Relaxed structures from a DFT study of SiMe2(NMe2)2 adsorbed on fluorinated monoclinic ZrO2(-111), with 18.0 F per nm²

They can include metastable forms and reference structures, such as a clean host or a free molecule. Learned potentials proposed many of the starting structures, and made any amorphous part.

A slab (C6F48H18N2O48SiZr36), relaxed in r2SCAN+rVV10 with the first 48 atoms held:
159
Lattice="11.9703 0 0 -4.9808 11.1149 0 0 0 32" pbc="T T F"
F 9.416 1.998 5.005
F 3.769 5.708 5.004
F -1.879 9.416 5
F 6.556 1.361 5.582
F 0.907 5.067 5.582
F 7.224 8.771 5.582
F 2.499 2.95 5.812
F 8.819 6.657 5.812
F 3.168 10.36 5.813
F -0.054 2.424 5.918
F 6.268 6.127 5.92
F 0.618 9.832 5.919
F 1.662 0.015 6.116
F 7.983 3.722 6.116
F 2.332 7.427 6.116
F 10.669 0.321 6.457
F 5.018 4.027 6.457
F -0.633 7.733 6.457
Zr 9.733 2.516 6.792
Zr 4.082 6.221 6.792
Zr -1.568 9.925 6.79
O 4.276 0.652 6.855
O -1.375 4.358 6.854
O 4.945 8.062 6.856
Zr 6.382 0.217 7.083
Zr 0.731 3.923 7.081
Zr 7.05 7.628 7.082
Zr 3.832 2.529 7.253
Zr -1.818 6.235 7.253
Zr 4.502 9.94 7.253
F 8.421 0.907 7.529
F 2.77 4.612 7.528
F -2.88 8.319 7.529
Zr 0.495 0.382 7.725
Zr 6.815 4.087 7.724
Zr 1.165 7.793 7.724
F 1.828 2.098 7.913
F 8.149 5.802 7.914
F 2.499 9.507 7.915
O 5.924 2.207 7.965
O 0.273 5.912 7.965
O 6.593 9.617 7.966
O -0.662 2.122 8.224
O 5.658 5.827 8.225
O 0.008 9.533 8.225
O 8.57 3.279 8.473
O 2.92 6.984 8.473
O -2.73 10.69 8.473
O 3.851 2.907 9.205
O -1.79 6.689 9.178
O 4.497 10.38 9.217
O 6.64 0.215 9.543
O 1.03 3.961 9.495
O 7.276 7.662 9.502
O 0.216 0.305 9.844
O 6.539 3.991 9.846
O 0.91 7.685 9.799
Zr 5.586 1.992 10.137
Zr -0.086 5.714 10.107
O -1.396 4.169 10.218
Zr 6.163 9.467 10.167
Zr -0.287 2.377 10.32
Zr 0.344 9.696 10.329
Zr 6.027 6.077 10.368
O 4.887 7.882 10.368
O 4.294 0.401 10.522
Zr 8.613 3.549 10.536
O -1.65 9.154 10.524
O 9.731 1.748 10.557
O 4.067 5.457 10.593
Zr 2.943 7.253 10.55
Zr -2.716 10.986 10.56
Zr 2.78 3.864 10.73
Zr -2.921 7.575 10.674
Zr 8.441 0.177 10.822
O 1.78 1.956 11.01
O 8.084 5.643 11.011
O 2.445 9.352 11.092
O 7.356 1.964 11.379
O 1.655 5.688 11.392
O -4.053 9.385 11.357
O 4.502 2.926 11.641
O -1.174 6.586 11.625
O 5.145 10.387 11.768
O 0.326 8.771 12.29
O -0.251 2.713 12.388
O 6.164 6.482 12.442
O 2.253 0.086 12.64
O 9.081 3.919 12.568
O 3.208 7.406 12.757
O -3.154 7.503 12.824
O 2.454 3.673 12.87
F 6.543 3.857 12.97
O 2.942 11.047 12.983
Zr 1.444 1.851 13.17
Zr 7.932 5.571 13.152
Zr 2.061 9.131 13.172
F 5.633 1.295 13.293
Zr -0.992 7.397 13.416
F 0.015 0.136 13.533
Zr -3.621 9.492 13.541
Zr 4.519 3.167 13.605
F 0.04 5.153 13.559
F 6.18 8.87 13.627
Zr 2.223 5.588 13.717
Zr 7.547 1.998 13.823
O -1.603 9.248 13.838
Zr 4.95 10.809 13.844
O 9.639 1.672 13.872
O 4.276 5.127 13.889
Zr -1.415 3.527 14.057
Zr 5.03 7.066 14.212
F 1.032 7.318 14.161
F -2.201 5.734 14.274
F 3.153 1.934 14.495
F 3.804 9.153 14.502
F 0.323 2.392 14.786
F 8.352 3.669 14.833
F 6.78 5.929 14.799
F 0.843 9.784 14.804
F 5.91 2.873 15.087
F 3.186 6.821 15.208
F -3.777 8.427 15.195
F 1.85 4.647 15.345
F -2.928 10.744 15.266
F 7.631 0.875 15.389
F -0.97 7.688 15.623
F 5.621 10.71 15.644
Zr -1.11 9.793 15.766
F -1.263 3.943 15.916
F 5.482 7.677 15.96
F 4.371 0.417 16.404
H 1.519 7.627 16.733
H 2.317 9.822 16.829
H 8.281 7.966 17.247
H -4.136 10.237 17.365
H 6.353 0.029 17.507
H 0.096 7.114 17.634
C 0.924 7.817 17.625
N 0.45 9.226 17.614
C 1.65 10.103 17.642
H -2.137 7.272 17.713
N -2.244 9.406 17.813
H 2.058 0.31 17.861
C -2.861 8.051 17.946
C -3.307 10.423 18.047
H 1.557 7.64 18.501
H 2.193 9.978 18.585
H 4.345 0.952 18.698
Si -0.779 9.592 18.846
H -3.23 7.912 18.966
H -3.673 10.357 19.077
C 4.357 0.204 19.489
H -0.846 7.337 19.938
H 5.296 0.303 20.038
H 3.546 0.419 20.187
C -0.763 8.377 20.249
H 0.169 8.489 20.809
H -1.582 8.591 20.941

A slab (F48O48Zr36), relaxed in r2SCAN+rVV10 with the first 48 atoms held:
132
Lattice="11.9703 0 0 -4.9808 11.1149 0 0 0 28" pbc="T T F"
F 9.416 1.998 5.005
F 3.769 5.708 5.004
F -1.879 9.416 5
F 6.556 1.361 5.582
F 0.907 5.067 5.582
F 7.224 8.771 5.582
F 2.499 2.95 5.812
F 8.819 6.657 5.812
F 3.168 10.36 5.813
F -0.054 2.424 5.918
F 6.268 6.127 5.92
F 0.618 9.832 5.919
F 1.662 0.015 6.116
F 7.983 3.722 6.116
F 2.332 7.427 6.116
F 10.669 0.321 6.457
F 5.018 4.027 6.457
F -0.633 7.733 6.457
Zr 9.733 2.516 6.792
Zr 4.082 6.221 6.792
Zr -1.568 9.925 6.79
O 4.276 0.652 6.855
O -1.375 4.358 6.854
O 4.945 8.062 6.856
Zr 6.382 0.217 7.083
Zr 0.731 3.923 7.081
Zr 7.05 7.628 7.082
Zr 3.832 2.529 7.253
Zr -1.818 6.235 7.253
Zr 4.502 9.94 7.253
F 8.421 0.907 7.529
F 2.77 4.612 7.528
F -2.88 8.319 7.529
Zr 0.495 0.382 7.725
Zr 6.815 4.087 7.724
Zr 1.165 7.793 7.724
F 1.828 2.098 7.913
F 8.149 5.802 7.914
F 2.499 9.507 7.915
O 5.924 2.207 7.965
O 0.273 5.912 7.965
O 6.593 9.617 7.966
O -0.662 2.122 8.224
O 5.658 5.827 8.225
O 0.008 9.533 8.225
O 8.57 3.279 8.473
O 2.92 6.984 8.473
O -2.73 10.69 8.473
O 3.852 2.908 9.202
O -1.793 6.695 9.176
O 4.497 10.381 9.225
O 6.644 0.209 9.545
O 1.031 3.958 9.485
O 7.275 7.669 9.506
O 0.219 0.302 9.845
O 6.539 3.99 9.847
O 0.909 7.688 9.797
Zr 5.594 1.993 10.135
Zr -0.083 5.705 10.093
O -1.392 4.163 10.204
Zr 6.156 9.466 10.17
Zr -0.284 2.372 10.322
Zr 0.348 9.694 10.329
Zr 6.019 6.078 10.374
O 4.88 7.884 10.364
O 4.297 0.4 10.518
Zr 8.616 3.543 10.541
O -1.649 9.151 10.528
Zr -2.707 10.991 10.543
O 9.739 1.739 10.571
O 4.061 5.465 10.602
Zr 2.932 7.263 10.567
Zr 2.78 3.87 10.724
Zr -2.932 7.571 10.676
Zr 8.438 0.17 10.841
O 1.788 1.957 11.009
O 8.079 5.646 11.005
O 2.438 9.363 11.12
O 7.36 1.956 11.373
O 1.642 5.687 11.379
O -4.046 9.383 11.366
O 4.505 2.931 11.629
O -1.2 6.57 11.613
O 5.152 10.358 11.791
O 0.351 8.726 12.282
O -0.234 2.716 12.388
O 6.158 6.489 12.44
O 9.117 3.947 12.544
O 2.249 0.083 12.622
O 3.173 7.418 12.76
O 2.464 3.685 12.864
O -3.182 7.499 12.862
F 6.552 3.85 12.962
O 2.932 11.035 13.012
Zr 1.46 1.868 13.177
Zr 7.93 5.557 13.151
Zr 2.032 9.134 13.22
F 5.626 1.291 13.278
Zr -0.98 7.351 13.384
F 0.029 0.147 13.522
Zr -3.586 9.521 13.497
Zr 4.534 3.195 13.588
F 0.043 5.174 13.551
Zr 2.224 5.597 13.742
F 6.316 8.859 13.737
O -1.591 9.228 13.709
O 9.621 1.67 13.874
Zr 7.525 1.958 13.879
O 4.285 5.144 13.887
Zr 4.969 10.815 13.862
Zr -1.419 3.521 14.054
Zr 5.033 7.074 14.233
F 1.021 7.331 14.198
F -2.197 5.732 14.272
F 3.199 1.957 14.492
F 3.859 9.128 14.466
F 0.332 2.395 14.777
F 8.336 3.677 14.797
F 6.81 5.965 14.799
F 0.64 9.803 14.882
F 5.905 2.855 15.086
F 3.188 6.824 15.207
F -2.812 10.924 15.183
F 1.863 4.616 15.332
F 7.601 0.827 15.417
F -3.304 8.652 15.448
F 5.65 10.726 15.638
F -0.949 7.652 15.662
Zr -1.341 9.611 15.73
F -1.277 3.928 15.898
F 5.502 7.679 15.96
F -0.867 10.379 17.395
